Relaxed structures from a DFT study of the ligand transfer O* + CCl4 → O-CCl3* + Cl*, which hands Cl to a top Ga atom (originally bonded to 3 O) on bare β-Ga2O3(010)

They can include metastable forms and reference structures, such as a clean host or a free molecule. Learned potentials proposed many of the starting structures, and made any amorphous part.

A slab (CCl4Ga48O72, net moment 0.4 μB), relaxed in r2SCAN+rVV10 with the first 40 atoms held:
125
Lattice="11.595 0 0 -2.9132 11.8541 0 0 0 25" pbc="T T F"
O 1.456 0.069 6.014
O 7.253 0.069 6.014
O 1.499 3.641 6.036
O 7.296 3.641 6.036
O 4.134 3.983 6
O 9.931 3.983 6
O -1.263 7.878 6.001
O 4.535 7.878 6.001
O 1.372 8.219 6.035
O 7.17 8.219 6.035
O 1.416 11.791 6.014
O 7.213 11.791 6.014
Ga 1.415 1.8 6.404
Ga 7.213 1.8 6.404
Ga -0.049 4.481 6.366
Ga 5.748 4.481 6.366
Ga 2.92 7.38 6.366
Ga 8.718 7.38 6.366
Ga 1.456 10.06 6.404
Ga 7.253 10.06 6.404
Ga 4.34 0.983 7.488
Ga 10.137 0.983 7.488
Ga 3.006 4.064 7.471
Ga 8.803 4.064 7.471
Ga -0.135 7.796 7.471
Ga 5.663 7.796 7.471
Ga -1.469 10.877 7.488
Ga 4.329 10.877 7.488
O 0.099 5.854 7.574
O 5.896 5.854 7.574
O 2.772 6.006 7.574
O 8.57 6.006 7.574
O 0.068 2.008 7.723
O 5.866 2.008 7.723
O 2.818 2.07 7.684
O 8.616 2.07 7.684
O 0.053 9.79 7.684
O 5.85 9.79 7.684
O 2.803 9.852 7.723
O 8.6 9.852 7.723
O 4.191 4.073 9.04
O 9.995 4.085 9.045
O -1.32 7.788 9.041
O 4.468 7.779 9.039
O 1.482 0.011 9.079
O 4.299 -0.001 9.083
O 10.092 0.024 9.113
O 1.545 3.875 9.14
O 7.368 3.876 9.103
O 1.324 7.986 9.136
O 7.097 7.985 9.101
O 4.377 11.835 9.111
Ga 0.01 4.943 9.206
Ga 5.814 4.907 9.182
Ga 2.859 6.92 9.202
Ga 8.652 6.955 9.177
Ga 1.314 1.907 9.28
Ga 7.134 1.888 9.253
Ga 1.555 9.957 9.277
Ga 7.331 9.971 9.254
Ga 3.02 3.981 10.528
Ga 8.802 4.032 10.519
Ga 5.661 7.825 10.511
Ga -0.145 7.881 10.527
Ga 4.323 1 10.602
O 2.793 2.058 10.621
O 0.076 9.802 10.616
Ga -1.453 10.858 10.591
Ga 10.096 0.999 10.676
O 5.933 1.877 10.732
O 8.57 2.071 10.65
O 2.802 5.884 10.702
O 5.823 5.914 10.689
O 8.641 5.949 10.684
O 0.063 5.98 10.709
O 5.899 9.785 10.653
O 8.535 9.978 10.733
Ga 4.371 10.857 10.672
O 0.13 1.836 10.78
O 2.74 10.025 10.774
O 10.056 4.021 12.016
O 4.398 7.861 11.999
O 4.223 3.912 12.082
O 7.293 3.909 12.071
O -1.355 7.961 12.088
O 7.179 7.96 12.077
O 4.235 0.062 12.236
O 1.421 3.807 12.182
O 1.445 8.058 12.173
O -1.361 11.793 12.222
O 10.015 0.002 12.254
Ga 7.1 1.914 12.334
Ga 5.755 4.941 12.292
Ga -0.014 4.997 12.304
Ga 2.884 6.866 12.294
Ga 8.712 6.923 12.268
Ga 7.366 9.94 12.334
O 4.45 11.845 12.252
Ga 1.118 1.841 12.462
Ga 1.769 10.02 12.459
Ga 8.73 4.132 13.323
Ga 5.712 7.713 13.308
Ga 4.322 1.466 13.409
Ga 2.861 4.093 13.385
Ga 0.018 7.771 13.383
Ga -1.44 10.393 13.389
O 8.594 2.341 13.64
Ga 9.971 1.137 13.73
O 5.884 9.5 13.679
Ga 4.503 10.719 13.731
O 5.92 2.025 13.775
O 2.754 2.262 13.791
O 2.857 5.83 13.782
O 8.711 5.872 13.768
O 0.003 6.04 13.792
O 5.801 5.994 13.77
O 0.118 9.596 13.807
O 8.553 9.852 13.789
O 0.005 1.79 13.919
O 2.885 10.03 13.912
Cl 8.666 0.021 15.367
Cl 8.003 7.361 15.684
C 7.363 8.623 16.539
Cl 5.735 8.629 16.913
Cl 8.291 9.932 16.965

A slab (CCl4Ga48O72), relaxed in r2SCAN+rVV10 with the first 40 atoms held:
125
Lattice="11.595 0 0 -2.9132 11.8541 0 0 0 25" pbc="T T F"
O 1.456 0.069 6.014
O 7.253 0.069 6.014
O 1.499 3.641 6.036
O 7.296 3.641 6.036
O 4.134 3.983 6
O 9.931 3.983 6
O -1.263 7.878 6.001
O 4.535 7.878 6.001
O 1.372 8.219 6.035
O 7.17 8.219 6.035
O 1.416 11.791 6.014
O 7.213 11.791 6.014
Ga 1.415 1.8 6.404
Ga 7.213 1.8 6.404
Ga -0.049 4.481 6.366
Ga 5.748 4.481 6.366
Ga 2.92 7.38 6.366
Ga 8.718 7.38 6.366
Ga 1.456 10.06 6.404
Ga 7.253 10.06 6.404
Ga 4.34 0.983 7.488
Ga 10.137 0.983 7.488
Ga 3.006 4.064 7.471
Ga 8.803 4.064 7.471
Ga -0.135 7.796 7.471
Ga 5.663 7.796 7.471
Ga -1.469 10.877 7.488
Ga 4.329 10.877 7.488
O 0.099 5.854 7.574
O 5.896 5.854 7.574
O 2.772 6.006 7.574
O 8.57 6.006 7.574
O 0.068 2.008 7.723
O 5.866 2.008 7.723
O 2.818 2.07 7.684
O 8.616 2.07 7.684
O 0.053 9.79 7.684
O 5.85 9.79 7.684
O 2.803 9.852 7.723
O 8.6 9.852 7.723
O 4.191 4.073 9.039
O 9.995 4.085 9.045
O -1.319 7.788 9.042
O 4.468 7.779 9.039
O 1.482 0.011 9.079
O 10.092 0.023 9.112
O 1.545 3.874 9.14
O 7.368 3.876 9.103
O 1.324 7.986 9.136
O 7.097 7.985 9.101
O 4.376 11.835 9.111
O 1.385 11.853 9.083
Ga 0.01 4.944 9.206
Ga 5.814 4.907 9.182
Ga 2.859 6.92 9.202
Ga 8.652 6.955 9.177
Ga 1.313 1.907 9.281
Ga 7.134 1.888 9.254
Ga 1.554 9.957 9.276
Ga 7.331 9.971 9.253
Ga 3.02 3.98 10.527
Ga 8.802 4.031 10.518
Ga 5.66 7.824 10.512
Ga -0.144 7.881 10.529
Ga 4.322 1 10.602
O 2.792 2.059 10.62
O 8.569 2.072 10.649
O 0.076 9.803 10.618
Ga -1.454 10.859 10.591
Ga 10.095 0.999 10.676
O 5.932 1.876 10.732
O 2.8 5.883 10.701
O 5.821 5.913 10.689
O 8.64 5.948 10.684
O 0.061 5.979 10.71
O 5.898 9.786 10.654
O 8.534 9.978 10.732
Ga 4.369 10.857 10.673
O 0.129 1.834 10.781
O 2.739 10.024 10.773
O 10.053 4.02 12.017
O 4.394 7.861 11.997
O 4.22 3.911 12.083
O 7.289 3.908 12.072
O -1.358 7.962 12.088
O 7.175 7.96 12.075
O 4.233 0.061 12.234
O 1.417 3.806 12.183
O 1.44 8.056 12.17
O -1.364 11.792 12.224
O 10.012 0.002 12.253
Ga 7.095 1.914 12.336
Ga 5.752 4.941 12.294
Ga -0.017 4.997 12.306
Ga 2.881 6.865 12.294
Ga 8.71 6.923 12.268
Ga 7.362 9.939 12.331
O 4.448 11.845 12.252
Ga 1.114 1.841 12.464
Ga 1.764 10.019 12.456
Ga 8.726 4.131 13.323
Ga 5.707 7.712 13.307
Ga 4.317 1.465 13.409
Ga 2.857 4.094 13.385
Ga 0.015 7.77 13.384
Ga -1.444 10.388 13.387
O 8.59 2.341 13.64
Ga 9.966 1.136 13.73
O 5.879 9.499 13.68
Ga 4.498 10.717 13.731
O 5.914 2.023 13.777
O 2.749 2.262 13.791
O 2.854 5.83 13.781
O 8.708 5.872 13.767
O -0.002 6.039 13.793
O 5.799 5.994 13.77
O 0.115 9.594 13.808
O 8.548 9.848 13.787
O 0 1.789 13.921
O 2.88 10.028 13.91
Cl 8.66 0.019 15.368
Cl 8.004 7.34 15.685
C 7.359 8.602 16.535
Cl 5.731 8.603 16.907
Cl 8.278 9.919 16.95

A slab (CCl4Ga48O72), relaxed in r2SCAN+rVV10 with the first 40 atoms held:
125
Lattice="11.595 0 0 -2.9132 11.8541 0 0 0 25" pbc="T T F"
O 1.456 0.069 6.014
O 7.253 0.069 6.014
O 1.499 3.641 6.036
O 7.296 3.641 6.036
O 4.134 3.983 6
O 9.931 3.983 6
O -1.263 7.878 6.001
O 4.535 7.878 6.001
O 1.372 8.219 6.035
O 7.17 8.219 6.035
O 1.416 11.791 6.014
O 7.213 11.791 6.014
Ga 1.415 1.8 6.404
Ga 7.213 1.8 6.404
Ga -0.049 4.481 6.366
Ga 5.748 4.481 6.366
Ga 2.92 7.38 6.366
Ga 8.718 7.38 6.366
Ga 1.456 10.06 6.404
Ga 7.253 10.06 6.404
Ga 4.34 0.983 7.488
Ga 10.137 0.983 7.488
Ga 3.006 4.064 7.471
Ga 8.803 4.064 7.471
Ga -0.135 7.796 7.471
Ga 5.663 7.796 7.471
Ga -1.469 10.877 7.488
Ga 4.329 10.877 7.488
O 0.099 5.854 7.574
O 5.896 5.854 7.574
O 2.772 6.006 7.574
O 8.57 6.006 7.574
O 0.068 2.008 7.723
O 5.866 2.008 7.723
O 2.818 2.07 7.684
O 8.616 2.07 7.684
O 0.053 9.79 7.684
O 5.85 9.79 7.684
O 2.803 9.852 7.723
O 8.6 9.852 7.723
O 1.494 0.004 9.085
O 4.29 0.001 9.085
O 10.091 0.013 9.101
O 1.556 3.881 9.127
O 7.36 3.876 9.123
O 4.184 4.07 9.058
O 9.983 4.076 9.055
O -1.315 7.793 9.059
O 4.481 7.786 9.055
O 1.313 7.984 9.131
O 7.105 7.983 9.126
O 4.378 11.843 9.103
Ga 1.324 1.91 9.244
Ga 7.128 1.899 9.244
Ga 0.006 4.927 9.197
Ga 5.805 4.915 9.192
Ga 2.863 6.937 9.194
Ga 8.66 6.945 9.193
Ga 1.549 9.952 9.247
Ga 7.341 9.96 9.244
Ga 3.001 4.018 10.55
Ga 8.798 4.03 10.544
Ga 5.665 7.825 10.542
Ga 4.322 1.012 10.593
Ga 10.115 1.019 10.627
Ga -0.137 7.848 10.553
Ga 4.354 10.845 10.632
Ga -1.451 10.853 10.595
O 0.143 1.861 10.735
O 5.94 1.863 10.734
O 2.77 2.055 10.663
O 8.562 2.056 10.668
O 0.039 5.945 10.707
O 2.829 5.923 10.703
O 5.838 5.918 10.708
O 8.631 5.94 10.705
O 0.1 9.807 10.67
O 5.906 9.797 10.676
O 2.729 10.004 10.744
O 8.532 9.986 10.736
O 10.059 3.951 12.043
O 4.408 7.907 12.048
O 1.504 3.866 12.106
O 4.257 3.916 12.082
O 7.312 3.863 12.113
O -1.394 7.948 12.096
O 1.373 8.008 12.122
O 7.172 7.991 12.129
O 4.225 0.083 12.218
O 10.026 0.051 12.225
O -1.363 11.785 12.218
O 4.444 11.796 12.243
Ga 1.279 1.878 12.333
Ga 7.128 1.878 12.322
Ga 5.788 4.942 12.313
Ga -0.013 4.956 12.302
Ga 2.881 6.902 12.3
Ga 8.685 6.892 12.318
Ga 1.588 9.998 12.341
Ga 7.336 9.972 12.311
Ga 4.353 1.491 13.386
Ga 2.899 4.139 13.389
Ga 8.74 4.108 13.376
Ga -0.027 7.725 13.393
Ga 5.734 7.719 13.374
Ga -1.486 10.388 13.395
Ga 4.317 10.509 13.548
Ga 10.157 1.311 13.557
O 8.635 2.275 13.739
O 5.828 9.547 13.744
O 0.154 1.973 13.786
O 5.968 1.97 13.778
O 2.806 2.304 13.772
O 8.679 5.838 13.789
O 2.87 5.868 13.783
O 0.005 5.995 13.783
O 5.795 5.993 13.784
O 0.052 9.562 13.78
O 2.697 9.941 13.817
O 8.474 9.969 13.808
Cl 7.188 11.517 15.568
Cl 7.249 0.166 15.806
C 8.828 0.323 16.659
Cl 9.122 2.01 17.029
Cl 5.896 11.205 18.12

A slab (CCl4Ga48O72), relaxed in r2SCAN+rVV10 with the first 40 atoms held:
125
Lattice="11.595 0 0 -2.9132 11.8541 0 0 0 25" pbc="T T F"
O 1.456 0.069 6.014
O 7.253 0.069 6.014
O 1.499 3.641 6.036
O 7.296 3.641 6.036
O 4.134 3.983 6
O 9.931 3.983 6
O -1.263 7.878 6.001
O 4.535 7.878 6.001
O 1.372 8.219 6.035
O 7.17 8.219 6.035
O 1.416 11.791 6.014
O 7.213 11.791 6.014
Ga 1.415 1.8 6.404
Ga 7.213 1.8 6.404
Ga -0.049 4.481 6.366
Ga 5.748 4.481 6.366
Ga 2.92 7.38 6.366
Ga 8.718 7.38 6.366
Ga 1.456 10.06 6.404
Ga 7.253 10.06 6.404
Ga 4.34 0.983 7.488
Ga 10.137 0.983 7.488
Ga 3.006 4.064 7.471
Ga 8.803 4.064 7.471
Ga -0.135 7.796 7.471
Ga 5.663 7.796 7.471
Ga -1.469 10.877 7.488
Ga 4.329 10.877 7.488
O 0.099 5.854 7.574
O 5.896 5.854 7.574
O 2.772 6.006 7.574
O 8.57 6.006 7.574
O 0.068 2.008 7.723
O 5.866 2.008 7.723
O 2.818 2.07 7.684
O 8.616 2.07 7.684
O 0.053 9.79 7.684
O 5.85 9.79 7.684
O 2.803 9.852 7.723
O 8.6 9.852 7.723
O 1.494 0.004 9.088
O 4.288 0.006 9.089
O 10.088 0.009 9.089
O 1.558 3.877 9.13
O 7.362 3.877 9.124
O 4.183 4.069 9.059
O 9.984 4.071 9.062
O -1.312 7.789 9.061
O 4.486 7.787 9.054
O 1.312 7.981 9.128
O 7.112 7.982 9.126
O 4.376 11.848 9.103
Ga 1.323 1.908 9.244
Ga 7.126 1.901 9.238
Ga 0.007 4.924 9.196
Ga 5.805 4.913 9.191
Ga 2.867 6.94 9.194
Ga 8.664 6.939 9.196
Ga 1.546 9.953 9.244
Ga 7.341 9.956 9.247
Ga 5.673 7.831 10.543
Ga 4.322 1.007 10.603
Ga 10.117 1.013 10.603
Ga 3.001 4.025 10.551
Ga 8.8 4.03 10.553
Ga -0.129 7.84 10.554
Ga -1.449 10.849 10.6
Ga 4.351 10.846 10.634
O 0.143 1.862 10.738
O 5.931 1.881 10.723
O 2.768 2.053 10.68
O 8.563 2.06 10.674
O 0.028 5.929 10.712
O 2.823 5.928 10.703
O 5.847 5.921 10.7
O 8.644 5.935 10.713
O 0.103 9.807 10.666
O 5.904 9.81 10.669
O 2.728 10.004 10.734
O 8.522 10.011 10.742
O 4.411 7.902 12.036
O 1.509 3.865 12.114
O 4.259 3.937 12.078
O 7.312 3.875 12.115
O 10.059 3.912 12.087
O -1.388 7.948 12.084
O 1.362 7.998 12.109
O 7.164 7.998 12.105
O 4.247 0.082 12.233
O 10.021 0.095 12.229
O -1.344 11.78 12.222
O 4.431 11.819 12.236
Ga 1.327 1.868 12.323
Ga 7.109 1.894 12.297
Ga -0.014 4.949 12.311
Ga 5.785 4.966 12.313
Ga 2.883 6.91 12.302
Ga 8.68 6.919 12.314
Ga 1.592 9.986 12.332
Ga 7.336 9.997 12.334
Ga 4.375 1.478 13.414
Ga 10.182 1.483 13.416
Ga 2.91 4.145 13.391
Ga 8.71 4.14 13.401
Ga -0.034 7.729 13.393
Ga 5.736 7.75 13.365
Ga -1.495 10.388 13.41
Ga 4.322 10.555 13.569
O 5.842 9.583 13.714
O 0.206 1.955 13.797
O 5.981 2.011 13.768
O 2.832 2.308 13.775
O 8.632 2.304 13.802
O 2.868 5.874 13.787
O 8.675 5.87 13.788
O -0.002 5.998 13.785
O 5.795 6.021 13.783
O 0.056 9.565 13.784
O 2.731 9.872 13.77
O 8.481 9.923 13.797
Cl 7.479 0.105 15.679
Cl 4.211 9.212 16.68
Cl 1.988 11.061 16.687
C 3.719 10.879 16.906
Cl 4.213 11.462 18.49

A slab (CCl4Ga48O72), relaxed in r2SCAN+rVV10 with the first 40 atoms held:
125
Lattice="11.595 0 0 -2.9132 11.8541 0 0 0 25" pbc="T T F"
O 1.456 0.069 6.014
O 7.253 0.069 6.014
O 1.499 3.641 6.036
O 7.296 3.641 6.036
O 4.134 3.983 6
O 9.931 3.983 6
O -1.263 7.878 6
O 4.535 7.878 6
O 1.372 8.219 6.035
O 7.17 8.219 6.035
O 1.416 11.791 6.014
O 7.213 11.791 6.014
Ga 1.415 1.8 6.404
Ga 7.213 1.8 6.404
Ga -0.049 4.481 6.366
Ga 5.748 4.481 6.366
Ga 2.92 7.38 6.366
Ga 8.718 7.38 6.366
Ga 1.456 10.06 6.404
Ga 7.253 10.06 6.404
Ga 4.34 0.983 7.488
Ga 10.137 0.983 7.488
Ga 3.006 4.064 7.471
Ga 8.803 4.064 7.471
Ga -0.135 7.796 7.471
Ga 5.663 7.796 7.471
Ga -1.469 10.877 7.488
Ga 4.329 10.877 7.488
O 0.099 5.854 7.574
O 5.896 5.854 7.574
O 2.772 6.006 7.574
O 8.57 6.006 7.574
O 0.068 2.008 7.723
O 5.866 2.008 7.723
O 2.818 2.07 7.684
O 8.616 2.07 7.684
O 0.053 9.79 7.684
O 5.85 9.79 7.684
O 2.803 9.852 7.723
O 8.6 9.852 7.723
O 1.493 0.003 9.089
O 4.288 0.005 9.089
O 10.087 0.009 9.089
O 1.559 3.877 9.129
O 7.362 3.877 9.124
O 4.184 4.069 9.058
O 9.984 4.07 9.062
O -1.312 7.79 9.062
O 4.486 7.786 9.053
O 1.312 7.981 9.128
O 7.111 7.982 9.126
O 4.375 11.847 9.104
Ga 1.324 1.908 9.244
Ga 7.126 1.901 9.239
Ga 0.007 4.923 9.196
Ga 5.806 4.913 9.191
Ga 2.867 6.94 9.194
Ga 8.664 6.939 9.196
Ga 1.546 9.953 9.244
Ga 7.34 9.955 9.247
Ga 5.671 7.831 10.543
Ga 4.321 1.008 10.601
Ga 10.116 1.014 10.601
Ga 3.002 4.025 10.55
Ga 8.8 4.03 10.551
Ga -0.129 7.84 10.555
Ga -1.451 10.849 10.601
Ga 4.35 10.847 10.636
O 0.143 1.862 10.739
O 5.93 1.88 10.725
O 2.768 2.054 10.677
O 8.562 2.061 10.673
O 0.027 5.929 10.712
O 2.821 5.926 10.702
O 5.844 5.921 10.701
O 8.642 5.934 10.713
O 0.103 9.808 10.668
O 5.903 9.81 10.669
O 2.727 10.004 10.734
O 8.521 10.01 10.741
O 4.408 7.902 12.035
O 1.503 3.864 12.116
O 4.256 3.936 12.079
O 7.307 3.875 12.116
O 10.056 3.913 12.086
O -1.391 7.947 12.083
O 1.358 7.997 12.108
O 7.16 7.997 12.104
O 4.244 0.082 12.231
O 10.018 0.094 12.226
O -1.347 11.781 12.223
O 4.428 11.818 12.239
Ga 1.32 1.868 12.327
Ga 7.105 1.893 12.303
Ga -0.018 4.95 12.312
Ga 5.781 4.966 12.314
Ga 2.88 6.909 12.302
Ga 8.677 6.919 12.313
Ga 1.587 9.986 12.328
Ga 7.332 9.997 12.332
Ga 4.369 1.479 13.412
Ga 10.175 1.48 13.415
Ga 2.904 4.145 13.391
Ga 8.705 4.141 13.398
Ga -0.037 7.729 13.393
Ga 5.732 7.751 13.364
Ga -1.498 10.391 13.413
Ga 4.314 10.551 13.569
O 5.838 9.584 13.71
O 0.197 1.951 13.801
O 5.976 2.005 13.774
O 2.825 2.306 13.773
O 8.625 2.303 13.796
O 2.864 5.874 13.787
O 8.671 5.87 13.788
O -0.005 5.998 13.785
O 5.792 6.022 13.784
O 0.052 9.565 13.781
O 2.724 9.868 13.769
O 8.478 9.92 13.794
Cl 7.459 0.077 15.704
Cl 4.264 9.155 16.657
Cl 2.016 10.968 16.771
C 3.755 10.809 16.932
Cl 4.288 11.365 18.514

A slab (CCl4Ga48O72), relaxed in r2SCAN+rVV10 with the first 40 atoms held:
125
Lattice="11.595 0 0 -2.9132 11.8541 0 0 0 25" pbc="T T F"
O 1.456 0.069 6.014
O 7.253 0.069 6.014
O 1.499 3.641 6.036
O 7.296 3.641 6.036
O 4.134 3.983 6
O 9.931 3.983 6
O -1.263 7.878 6.001
O 4.535 7.878 6.001
O 1.372 8.219 6.035
O 7.17 8.219 6.035
O 1.416 11.791 6.014
O 7.213 11.791 6.014
Ga 1.415 1.8 6.404
Ga 7.213 1.8 6.404
Ga -0.049 4.481 6.366
Ga 5.748 4.481 6.366
Ga 2.92 7.38 6.366
Ga 8.718 7.38 6.366
Ga 1.456 10.06 6.404
Ga 7.253 10.06 6.404
Ga 4.34 0.983 7.488
Ga 10.137 0.983 7.488
Ga 3.006 4.064 7.471
Ga 8.803 4.064 7.471
Ga -0.135 7.796 7.471
Ga 5.663 7.796 7.471
Ga -1.469 10.877 7.488
Ga 4.329 10.877 7.488
O 0.099 5.854 7.574
O 5.896 5.854 7.574
O 2.772 6.006 7.574
O 8.57 6.006 7.574
O 0.068 2.008 7.723
O 5.866 2.008 7.723
O 2.818 2.07 7.684
O 8.616 2.07 7.684
O 0.053 9.79 7.684
O 5.85 9.79 7.684
O 2.803 9.852 7.723
O 8.6 9.852 7.723
O 4.48 7.753 9.046
O 1.478 0.029 9.056
O 4.292 0.006 9.094
O 7.283 0.001 9.1
O 10.081 0.043 9.124
O 4.179 4.071 9.053
O 9.984 4.093 9.108
O -1.296 7.767 9.073
O 1.334 7.969 9.134
O 7.095 7.963 9.086
Ga 7.135 1.912 9.212
O 1.539 3.887 9.158
O 7.381 3.885 9.151
Ga 5.811 4.895 9.186
Ga 0.001 4.965 9.228
Ga 2.867 6.909 9.201
Ga 8.66 6.95 9.18
Ga 7.311 9.973 9.207
Ga 1.289 1.925 9.262
Ga 1.553 9.956 9.262
Ga 5.667 7.779 10.518
Ga -1.467 10.815 10.51
Ga 4.283 0.986 10.622
Ga 3.022 3.988 10.559
Ga 8.829 4.06 10.638
Ga -0.084 7.885 10.551
O 0.083 9.792 10.575
O 5.878 9.769 10.597
Ga 4.354 10.837 10.627
Ga 10.093 1.042 10.686
O 5.87 1.942 10.656
O 2.749 2.047 10.682
O 8.535 2.096 10.715
O 2.796 5.881 10.703
O 5.882 5.87 10.715
O 8.686 5.986 10.723
O 8.536 9.906 10.667
O 0.124 1.871 10.763
O 0.013 5.975 10.774
O 2.732 10.008 10.763
O 4.408 7.855 11.996
O 7.143 7.996 12.032
O 4.273 3.918 12.092
O -1.324 11.688 12.136
O 7.071 11.803 12.149
O 7.364 0.016 12.156
Ga 7.027 1.9 12.15
O 1.467 3.791 12.202
O 9.991 4.006 12.211
Ga 8.73 7.053 12.247
O 1.442 8.046 12.162
O -1.381 8.215 12.207
Ga 7.241 9.916 12.159
O 4.282 0.076 12.258
O 7.386 3.855 12.306
Ga 5.814 4.936 12.349
Ga 2.906 6.853 12.299
Ga 1.266 1.799 12.361
Ga -0.007 4.928 12.359
Ga 1.805 10.022 12.479
Ga -1.405 10.169 13.2
Ga 2.92 4.086 13.421
Ga 5.714 7.74 13.351
Ga 4.451 1.437 13.493
Ga 0.076 7.75 13.452
Ga 8.768 4.437 13.588
O 5.885 9.551 13.6
O 8.474 10.285 13.75
Ga 4.548 10.818 13.698
Ga 10.731 0.239 13.826
O 0.159 1.662 13.813
O 6.113 1.906 13.758
O 2.892 2.258 13.809
O 2.802 5.824 13.775
O -0.064 6.03 13.786
O 5.731 6.023 13.781
O 8.609 6.191 13.779
O 0.171 9.576 13.85
O 2.943 10.095 13.897
Cl 8.797 0.277 15.08
O 9.039 3.38 15.051
C 8.736 3.848 16.244
Cl 7.015 4.438 16.312
Cl 9.796 5.237 16.74
Cl 8.936 2.573 17.493

A slab (CCl4Ga48O72), relaxed in r2SCAN+rVV10 with the first 40 atoms held:
125
Lattice="11.595 0 0 -2.9132 11.8541 0 0 0 25" pbc="T T F"
O 1.456 0.069 6.014
O 7.253 0.069 6.014
O 1.499 3.641 6.036
O 7.296 3.641 6.036
O 4.134 3.983 6
O 9.931 3.983 6
O -1.263 7.878 6.001
O 4.535 7.878 6.001
O 1.372 8.219 6.035
O 7.17 8.219 6.035
O 1.416 11.791 6.014
O 7.213 11.791 6.014
Ga 1.415 1.8 6.404
Ga 7.213 1.8 6.404
Ga -0.049 4.481 6.366
Ga 5.748 4.481 6.366
Ga 2.92 7.38 6.366
Ga 8.718 7.38 6.366
Ga 1.456 10.06 6.404
Ga 7.253 10.06 6.404
Ga 4.34 0.983 7.488
Ga 10.137 0.983 7.488
Ga 3.006 4.064 7.471
Ga 8.803 4.064 7.471
Ga -0.135 7.796 7.471
Ga 5.663 7.796 7.471
Ga -1.469 10.877 7.488
Ga 4.329 10.877 7.488
O 0.099 5.854 7.574
O 5.896 5.854 7.574
O 2.772 6.006 7.574
O 8.57 6.006 7.574
O 0.068 2.008 7.723
O 5.866 2.008 7.723
O 2.818 2.07 7.684
O 8.616 2.07 7.684
O 0.053 9.79 7.684
O 5.85 9.79 7.684
O 2.803 9.852 7.723
O 8.6 9.852 7.723
O 4.479 7.753 9.047
O 1.478 0.028 9.057
O 4.293 0.006 9.094
O 7.283 0 9.101
O 10.081 0.044 9.126
O 7.381 3.883 9.149
O 4.178 4.071 9.052
O 9.983 4.092 9.106
O -1.296 7.77 9.073
O 1.334 7.97 9.133
O 7.094 7.965 9.086
Ga 7.135 1.911 9.212
O 1.537 3.886 9.159
Ga 5.811 4.894 9.184
Ga 0 4.965 9.228
Ga 2.867 6.908 9.201
Ga 8.66 6.954 9.176
Ga 7.311 9.974 9.209
Ga 1.287 1.924 9.264
Ga 1.555 9.956 9.262
Ga 5.666 7.78 10.52
Ga -1.466 10.814 10.512
Ga 4.284 0.987 10.621
Ga 3.02 3.987 10.557
Ga 8.826 4.06 10.634
Ga -0.083 7.886 10.55
O 0.087 9.793 10.576
O 5.877 9.77 10.6
Ga 4.354 10.84 10.632
Ga 10.093 1.038 10.693
O 5.872 1.94 10.656
O 2.75 2.047 10.68
O 8.535 2.092 10.716
O 2.794 5.881 10.703
O 5.881 5.87 10.712
O 8.684 5.987 10.716
O 8.535 9.909 10.67
O 0.124 1.868 10.767
O 0.014 5.977 10.772
O 2.734 10.003 10.764
O 4.416 7.838 12.005
O 7.144 7.995 12.028
O 4.27 3.916 12.089
O -1.322 11.689 12.138
O 7.361 0.013 12.166
Ga 7.032 1.9 12.151
O 1.465 3.791 12.205
O 9.99 4.018 12.201
Ga 8.733 7.06 12.233
O 1.442 8.043 12.163
O -1.377 8.216 12.201
Ga 7.239 9.917 12.164
O 7.067 11.804 12.161
O 4.284 0.075 12.256
O 7.389 3.861 12.293
Ga 5.811 4.931 12.341
Ga 2.903 6.85 12.301
Ga 1.261 1.796 12.368
Ga -0.007 4.93 12.356
Ga 1.802 10.02 12.476
Ga -1.407 10.176 13.206
Ga 2.918 4.082 13.421
Ga 5.724 7.723 13.355
Ga 4.451 1.437 13.488
Ga 0.073 7.749 13.452
Ga 8.765 4.457 13.574
O 5.884 9.536 13.601
Ga 4.545 10.803 13.703
Ga 10.719 0.24 13.844
O 0.155 1.657 13.819
O 6.107 1.926 13.75
O 2.889 2.254 13.806
O 2.822 5.821 13.778
O -0.055 6.028 13.79
O 5.772 6.003 13.788
O 8.63 6.208 13.775
O 8.472 10.285 13.754
O 0.167 9.575 13.852
O 2.938 10.085 13.895
O 9.019 3.291 14.936
Cl 8.793 0.224 15.115
C 8.948 3.497 16.229
Cl 9.179 5.221 16.713
Cl 7.346 2.97 16.906
Cl 10.238 2.537 17.07
